Relaxed structures: CdAlSbSe

The amount of Ga in CdAlSbSe was varied, by putting it in place of one Al atom in cells of 64, 32 and 16 atoms. In each cell the atoms and the lattice relaxed.

Ga substituting for Al in CdAlSbSe (R3m), 6.25% Ga, relaxed in HSE06:
{"group": "R3m", "cell": {"a": 17.402, "c": 21.252}, "sites": [["Al", "9b", 0.0001, 0.5, 0.0048], ["Al", "9b", 0.0833, 0.1667, 0.6715], ["Al", "9b", 0.1665, 0.0833, 0.3383], ["Al", "18c", 0.0003, 0.2502, 0.0051], ["Cd", "3a", 0, 0, 0.4999], ["Cd", "9b", 0.0826, 0.1653, 0.1664], ["Cd", "9b", 0.1667, 0.3334, 0.8332], ["Cd", "9b", 0.1669, 0.0835, 0.8329], ["Cd", "18c", 0.0833, 0.4166, 0.1665], ["Ga", "3a", 0, 0, 0.0018], ["Sb", "3a", 0, 0, 0.6309], ["Sb", "9b", 0.0833, 0.1666, 0.2975], ["Sb", "9b", 0.1667, 0.3335, 0.9642], ["Sb", "9b", 0.1672, 0.0836, 0.964], ["Sb", "18c", 0.0001, 0.2501, 0.6309], ["Se", "3a", 0, 0, 0.1185], ["Se", "9b", 0.0002, 0.5001, 0.1192], ["Se", "9b", 0.0833, 0.1667, 0.7859], ["Se", "9b", 0.1667, 0.0833, 0.4527], ["Se", "18c", 0.0001, 0.2499, 0.1195]]}

Ga substituting for Al in CdAlSbSe (R3m), 6.25% Ga, relaxed in PBEsol:
{"group": "R3m", "cell": {"a": 17.308, "c": 21.088}, "sites": [["Al", "9b", 0.0001, 0.5, 0.7546], ["Al", "9b", 0.0833, 0.1667, 0.4215], ["Al", "9b", 0.1665, 0.0833, 0.0882], ["Al", "18c", 0.0003, 0.2501, 0.7551], ["Cd", "3a", 0, 0, 0.2496], ["Cd", "9b", 0.0825, 0.1651, 0.916], ["Cd", "9b", 0.1667, 0.3333, 0.5829], ["Cd", "9b", 0.1669, 0.0835, 0.5827], ["Cd", "18c", 0.0833, 0.4166, 0.9162], ["Ga", "3a", 0, 0, 0.7515], ["Sb", "3a", 0, 0, 0.3804], ["Sb", "9b", 0.0833, 0.1666, 0.0469], ["Sb", "9b", 0.1667, 0.3335, 0.7137], ["Sb", "9b", 0.167, 0.0835, 0.7136], ["Sb", "18c", 0.0002, 0.2502, 0.3804], ["Se", "3a", 0, 0, 0.8688], ["Se", "9b", 0.0002, 0.5001, 0.87], ["Se", "9b", 0.0833, 0.1667, 0.5368], ["Se", "9b", 0.1667, 0.0833, 0.2036], ["Se", "18c", 0.0001, 0.2499, 0.8704]]}

Ga substituting for Al in CdAlSbSe (R3m), 6.25% Ga, relaxed in r2SCAN:
{"group": "R3m", "cell": {"a": 17.393, "c": 21.252}, "sites": [["Al", "9b", 0.0001, 0.5, 0.7547], ["Al", "9b", 0.0834, 0.1667, 0.4215], ["Al", "9b", 0.1665, 0.0832, 0.0883], ["Al", "18c", 0.0003, 0.2501, 0.7552], ["Cd", "3a", 0, 0, 0.2501], ["Cd", "9b", 0.0825, 0.1651, 0.9165], ["Cd", "9b", 0.1667, 0.3334, 0.5834], ["Cd", "9b", 0.1669, 0.0834, 0.5831], ["Cd", "18c", 0.0833, 0.4166, 0.9167], ["Ga", "3a", 0, 0, 0.7515], ["Sb", "3a", 0, 0, 0.3808], ["Sb", "9b", 0.0833, 0.1666, 0.0473], ["Sb", "9b", 0.1667, 0.3335, 0.7141], ["Sb", "9b", 0.1671, 0.0835, 0.7139], ["Sb", "18c", 0.0002, 0.2502, 0.3808], ["Se", "3a", 0, 0, 0.8682], ["Se", "9b", 0.0002, 0.5001, 0.8691], ["Se", "9b", 0.0833, 0.1667, 0.5359], ["Se", "9b", 0.1667, 0.0833, 0.2027], ["Se", "18c", 0.0001, 0.2499, 0.8694]]}

Ga substituting for Al in CdAlSbSe (R3m), 12.5% Ga, relaxed in HSE06:
{"group": "R3m", "cell": {"a": 8.701, "c": 42.501}, "sites": [["Al", "3a", 0, 0, 0.7477], ["Al", "9b", 0.0001, 0.5, 0.7476], ["Al", "9b", 0.1671, 0.3341, 0.5806], ["Cd", "3a", 0, 0, 0.0001], ["Cd", "3a", 0, 0, 0.5], ["Cd", "9b", 0.1668, 0.3337, 0.3335], ["Cd", "9b", 0.1679, 0.3359, 0.8334], ["Ga", "3a", 0, 0, 0.249], ["Sb", "3a", 0, 0, 0.4345], ["Sb", "3a", 0, 0, 0.9345], ["Sb", "9b", 0.1667, 0.3335, 0.7679], ["Sb", "9b", 0.1673, 0.3347, 0.268], ["Se", "3a", 0, 0, 0.1907], ["Se", "3a", 0, 0, 0.6905], ["Se", "9b", 0, 0.5, 0.6903], ["Se", "9b", 0.1668, 0.3337, 0.5235]]}

Ga substituting for Al in CdAlSbSe (R3m), 12.5% Ga, relaxed in PBEsol:
{"group": "R3m", "cell": {"a": 8.655, "c": 42.159}, "sites": [["Al", "3a", 0, 0, 0.7522], ["Al", "9b", 0.0009, 0.5005, 0.2528], ["Al", "9b", 0.1667, 0.3334, 0.0858], ["Cd", "3a", 0, 0, 0.4998], ["Cd", "3a", 0, 0, 0.9998], ["Cd", "9b", 0.0004, 0.5002, 0.4997], ["Cd", "9b", 0.003, 0.5015, 0.9997], ["Ga", "3a", 0, 0, 0.2508], ["Sb", "3a", 0, 0, 0.0653], ["Sb", "3a", 0, 0, 0.5652], ["Sb", "9b", 0.0003, 0.5001, 0.0652], ["Sb", "9b", 0.0011, 0.5006, 0.5652], ["Se", "3a", 0, 0, 0.3095], ["Se", "3a", 0, 0, 0.8099], ["Se", "9b", 0, 0.5, 0.8101], ["Se", "9b", 0.0005, 0.5002, 0.3104]]}

Ga substituting for Al in CdAlSbSe (R3m), 12.5% Ga, relaxed in r2SCAN:
{"group": "R3m", "cell": {"a": 8.696, "c": 42.497}, "sites": [["Al", "3a", 0, 0, 0.7523], ["Al", "9b", 0.001, 0.5005, 0.2528], ["Al", "9b", 0.1667, 0.3335, 0.0858], ["Cd", "3a", 0, 0, 0.0001], ["Cd", "3a", 0, 0, 0.5], ["Cd", "9b", 0.0003, 0.5002, 0.4999], ["Cd", "9b", 0.003, 0.5015, 0], ["Ga", "3a", 0, 0, 0.2508], ["Sb", "3a", 0, 0, 0.0655], ["Sb", "3a", 0, 0, 0.5654], ["Sb", "9b", 0.0002, 0.5001, 0.0654], ["Sb", "9b", 0.0013, 0.5006, 0.5653], ["Se", "3a", 0, 0, 0.3091], ["Se", "3a", 0, 0, 0.8095], ["Se", "9b", 0.0004, 0.5002, 0.3099], ["Se", "9b", 0.1667, 0.3334, 0.143]]}

Ga substituting for Al in CdAlSbSe (R3m), 25% Ga, relaxed in HSE06:
{"group": "R3m", "cell": {"a": 8.695, "c": 21.276}, "sites": [["Al", "9b", 0.167, 0.3341, 0.839], ["Cd", "3a", 0, 0, 0], ["Cd", "9b", 0.1682, 0.3363, 0.333], ["Ga", "3a", 0, 0, 0.5017], ["Sb", "3a", 0, 0, 0.1311], ["Sb", "9b", 0.1675, 0.335, 0.4641], ["Se", "3a", 0, 0, 0.6183], ["Se", "9b", 0.1669, 0.3337, 0.9532]]}

Ga substituting for Al in CdAlSbSe (R3m), 25% Ga, relaxed in PBEsol:
{"group": "R3m", "cell": {"a": 8.645, "c": 21.111}, "sites": [["Al", "9b", 0.1671, 0.3342, 0.3391], ["Cd", "3a", 0, 0, 0.4997], ["Cd", "9b", 0.1684, 0.3369, 0.8328], ["Ga", "3a", 0, 0, 0.0012], ["Sb", "3a", 0, 0, 0.6305], ["Sb", "9b", 0.1674, 0.3349, 0.9636], ["Se", "3a", 0, 0, 0.1185], ["Se", "9b", 0.1669, 0.3339, 0.4542]]}

Ga substituting for Al in CdAlSbSe (R3m), 25% Ga, relaxed in r2SCAN:
{"group": "R3m", "cell": {"a": 8.688, "c": 21.274}, "sites": [["Al", "9b", 0.1671, 0.3342, 0.3391], ["Cd", "3a", 0, 0, 0.5002], ["Cd", "9b", 0.1684, 0.3367, 0.8332], ["Ga", "3a", 0, 0, 0.0013], ["Sb", "3a", 0, 0, 0.631], ["Sb", "9b", 0.1675, 0.3349, 0.9639], ["Se", "3a", 0, 0, 0.1179], ["Se", "9b", 0.1669, 0.3338, 0.4532]]}
